Relaxed structures from a DFT study of an adlayer of SiCl on Mo(110)

They can include metastable forms and reference structures, such as a clean host or a free molecule. Learned potentials proposed many of the starting structures, and made any amorphous part.

A slab (Cl16Mo64Si16), relaxed in rev-vdW-DF2 with the first 32 atoms held:
96
Lattice="10.9074 0 0 -3.6358 10.2836 0 0 0 25" pbc="T T F"
Mo 0 0 6
Mo 2.727 0 6
Mo 5.454 0 6
Mo 8.181 0 6
Mo -0.909 2.571 6
Mo 1.818 2.571 6
Mo 4.545 2.571 6
Mo 7.272 2.571 6
Mo -1.818 5.142 6
Mo 0.909 5.142 6
Mo 3.636 5.142 6
Mo 6.363 5.142 6
Mo -2.727 7.713 6
Mo 0 7.713 6
Mo 2.727 7.713 6
Mo 5.454 7.713 6
Mo 0.909 1.285 8.226
Mo 3.636 1.285 8.226
Mo 6.363 1.285 8.226
Mo 9.089 1.285 8.226
Mo 0 3.856 8.226
Mo 2.727 3.856 8.226
Mo 5.454 3.856 8.226
Mo 8.181 3.856 8.226
Mo -0.909 6.427 8.226
Mo 1.818 6.427 8.226
Mo 4.545 6.427 8.226
Mo 7.272 6.427 8.226
Mo -1.818 8.998 8.226
Mo 0.909 8.998 8.226
Mo 3.636 8.998 8.226
Mo 6.363 8.998 8.226
Mo 2.731 0.005 10.427
Mo 0.002 0.055 10.404
Mo -0.909 2.627 10.405
Mo 1.822 2.578 10.426
Mo 0.914 5.147 10.426
Mo -1.816 5.197 10.404
Mo 0.005 7.719 10.426
Mo -2.727 7.769 10.405
Mo 4.544 2.526 10.472
Mo 7.237 2.557 10.532
Mo 3.633 5.098 10.471
Mo 6.328 5.129 10.533
Mo 2.726 7.668 10.472
Mo 5.419 7.698 10.533
Mo 1.815 10.239 10.47
Mo 4.51 10.271 10.533
Mo 0.917 1.351 12.632
Mo 9.135 1.562 12.633
Mo 0.011 3.924 12.647
Mo 8.216 4.127 12.621
Mo -0.9 6.493 12.631
Mo 7.317 6.703 12.633
Mo -1.807 9.064 12.646
Mo 6.399 9.269 12.621
Mo 3.652 1.139 12.673
Mo 2.747 3.71 12.667
Mo 1.835 6.28 12.673
Mo 0.93 8.854 12.667
Mo 6.466 0.699 12.845
Mo 4.649 5.838 12.845
Mo 5.551 3.264 12.856
Mo 3.733 8.405 12.856
Si 7.526 2.502 14.317
Si 6.614 5.069 14.314
Si 5.707 7.643 14.316
Si 4.795 10.21 14.313
Si 2.28 2.127 14.568
Si -0.522 2.398 14.58
Si 1.386 4.697 14.58
Si -1.444 4.971 14.559
Si 0.462 7.27 14.567
Si -2.34 7.539 14.58
Si -0.433 9.839 14.58
Si -3.262 10.113 14.56
Si 5.093 1.595 14.745
Si 4.18 4.177 14.744
Si 3.276 6.735 14.745
Si 2.363 9.32 14.742
Cl 8.415 0.26 16.312
Cl 7.506 2.83 16.316
Cl 6.596 5.401 16.313
Cl 5.689 7.972 16.316
Cl 2.283 1.958 16.579
Cl -0.569 2.391 16.621
Cl 1.372 4.53 16.596
Cl -1.478 4.962 16.592
Cl 0.465 7.1 16.578
Cl -2.387 7.532 16.62
Cl -0.446 9.671 16.596
Cl -3.296 10.104 16.592
Cl 5.16 1.456 16.799
Cl 4.251 4.026 16.795
Cl 3.343 6.598 16.799
Cl 2.433 9.168 16.793

A slab (Cl16Mo64Si16), relaxed in rev-vdW-DF2 with the first 32 atoms held:
96
Lattice="10.9074 0 0 -3.6358 10.2836 0 0 0 25" pbc="T T F"
Mo 0 0 6
Mo 2.727 0 6
Mo 5.454 0 6
Mo 8.181 0 6
Mo -0.909 2.571 6
Mo 1.818 2.571 6
Mo 4.545 2.571 6
Mo 7.272 2.571 6
Mo -1.818 5.142 6
Mo 0.909 5.142 6
Mo 3.636 5.142 6
Mo 6.363 5.142 6
Mo -2.727 7.713 6
Mo 0 7.713 6
Mo 2.727 7.713 6
Mo 5.454 7.713 6
Mo 0.909 1.285 8.226
Mo 3.636 1.285 8.226
Mo 6.363 1.285 8.226
Mo 9.089 1.285 8.226
Mo 0 3.856 8.226
Mo 2.727 3.856 8.226
Mo 5.454 3.856 8.226
Mo 8.181 3.856 8.226
Mo -0.909 6.427 8.226
Mo 1.818 6.427 8.226
Mo 4.545 6.427 8.226
Mo 7.272 6.427 8.226
Mo -1.818 8.998 8.226
Mo 0.909 8.998 8.226
Mo 3.636 8.998 8.226
Mo 6.363 8.998 8.226
Mo 5.473 0.009 10.434
Mo 4.528 2.579 10.428
Mo 7.285 2.58 10.418
Mo 0.906 5.142 10.447
Mo 6.362 5.149 10.436
Mo 3.592 5.158 10.447
Mo 5.439 7.711 10.44
Mo 4.552 10.282 10.418
Mo 0.016 0 10.452
Mo -0.891 2.553 10.459
Mo 1.8 2.56 10.507
Mo 9.09 5.126 10.463
Mo -2.715 7.707 10.47
Mo 0.011 7.712 10.456
Mo 2.742 7.734 10.482
Mo -0.928 10.281 10.489
Mo 5.46 3.877 12.547
Mo 6.409 1.326 12.593
Mo 9.095 1.266 12.622
Mo 6.339 8.993 12.582
Mo 3.708 1.273 12.654
Mo -0.026 3.851 12.678
Mo 8.13 3.876 12.732
Mo 4.512 6.349 12.698
Mo -0.927 6.41 12.681
Mo 1.776 6.42 12.73
Mo 7.195 6.442 12.652
Mo -1.802 9.037 12.734
Mo 0.931 9.029 12.705
Mo 3.652 9.05 12.706
Mo 2.763 3.841 12.758
Mo 0.953 1.238 12.882
Si 5.288 0.364 14.525
Si 9.726 2.705 14.522
Si -0.148 7.809 14.527
Si 2.544 2.189 14.634
Si 6.552 2.92 14.627
Si 1.125 4.888 14.561
Si 8.617 5.48 14.595
Si 5.402 7.608 14.6
Si 2.79 7.678 14.557
Si 4.415 4.545 14.747
Si 7.713 7.916 14.709
Si 9.639 0.043 14.76
Si -2.61 10.153 15.294
Cl 4.874 10.034 16.502
Cl 5.269 0.307 16.561
Cl 9.869 2.595 16.562
Cl 1.015 4.987 16.605
Cl 8.501 5.357 16.643
Cl 2.805 7.593 16.601
Cl -0.312 7.916 16.569
Cl 2.695 2.319 16.708
Si 4.528 4.747 17.263
Cl 5.611 6.497 17.55
Si -2.327 10.021 17.84
Cl 5.823 3.253 17.936
Cl 7.955 8.145 18.413
Cl 0.004 0.943 18.898
Cl -0.549 10.236 18.889
Si 3.267 4.97 19.314
Cl 2.026 6.601 19.509
Cl 2.169 3.321 19.816
Cl 4.742 5.199 20.727

A slab (Cl16Mo64Si16), relaxed in rev-vdW-DF2 with the first 32 atoms held:
96
Lattice="10.9074 0 0 -3.6358 10.2836 0 0 0 25" pbc="T T F"
Mo 0 0 6
Mo 2.727 0 6
Mo 5.454 0 6
Mo 8.181 0 6
Mo -0.909 2.571 6
Mo 1.818 2.571 6
Mo 4.545 2.571 6
Mo 7.272 2.571 6
Mo -1.818 5.142 6
Mo 0.909 5.142 6
Mo 3.636 5.142 6
Mo 6.363 5.142 6
Mo -2.727 7.713 6
Mo 0 7.713 6
Mo 2.727 7.713 6
Mo 5.454 7.713 6
Mo 0.909 1.285 8.226
Mo 3.636 1.285 8.226
Mo 6.363 1.285 8.226
Mo 9.089 1.285 8.226
Mo 0 3.856 8.226
Mo 2.727 3.856 8.226
Mo 5.454 3.856 8.226
Mo 8.181 3.856 8.226
Mo -0.909 6.427 8.226
Mo 1.818 6.427 8.226
Mo 4.545 6.427 8.226
Mo 7.272 6.427 8.226
Mo -1.818 8.998 8.226
Mo 0.909 8.998 8.226
Mo 3.636 8.998 8.226
Mo 6.363 8.998 8.226
Mo 2.723 0.004 10.4
Mo 4.541 2.575 10.4
Mo 7.269 2.551 10.43
Mo 9.989 2.569 10.43
Mo 0.899 5.14 10.43
Mo 6.359 5.146 10.4
Mo 9.086 5.123 10.43
Mo -0.004 7.694 10.431
Mo 2.717 7.711 10.43
Mo 8.177 7.717 10.399
Mo 1.815 10.264 10.431
Mo 4.535 10.282 10.43
Mo 10.89 0.029 10.534
Mo 1.8 2.6 10.534
Mo 3.618 5.171 10.534
Mo 5.436 7.742 10.533
Mo 3.566 1.329 12.484
Mo 5.385 3.9 12.485
Mo 7.202 6.473 12.484
Mo -1.888 9.043 12.485
Mo 9.218 1.189 12.555
Mo 0.126 3.761 12.555
Mo 1.944 6.332 12.554
Mo 3.764 8.903 12.554
Mo 6.357 1.219 12.719
Mo 8.174 3.79 12.716
Mo -0.915 6.361 12.718
Mo 0.903 8.931 12.719
Mo 1.065 1.344 13.513
Mo 2.883 3.915 13.51
Mo 4.699 6.485 13.507
Mo 6.518 9.056 13.514
Si 4.75 2.413 14.334
Si 6.57 4.988 14.334
Si -2.52 7.555 14.336
Si -0.702 10.127 14.335
Si -0.831 2.49 14.52
Si 0.988 5.061 14.518
Si 2.805 7.633 14.517
Si 4.621 10.203 14.52
Si 7.549 2.256 14.57
Si -1.541 4.824 14.57
Si 0.275 7.396 14.571
Si 2.094 9.968 14.572
Si 0.238 0.009 15.662
Si 2.057 2.582 15.659
Si 3.876 5.154 15.656
Si 5.693 7.724 15.659
Cl 4.3 2.171 16.397
Cl 6.118 4.743 16.397
Cl 7.937 7.311 16.398
Cl -1.155 9.882 16.398
Cl 10.064 1.935 16.61
Cl 7.206 2.136 16.642
Cl 0.975 4.507 16.609
Cl 9.025 4.704 16.643
Cl 2.793 7.079 16.607
Cl -0.064 7.275 16.644
Cl 4.608 9.65 16.61
Cl 1.751 9.847 16.645
Cl 1.883 2.135 17.866
Cl 3.701 4.708 17.863
Cl 5.518 7.278 17.864
Cl 7.335 9.846 17.867
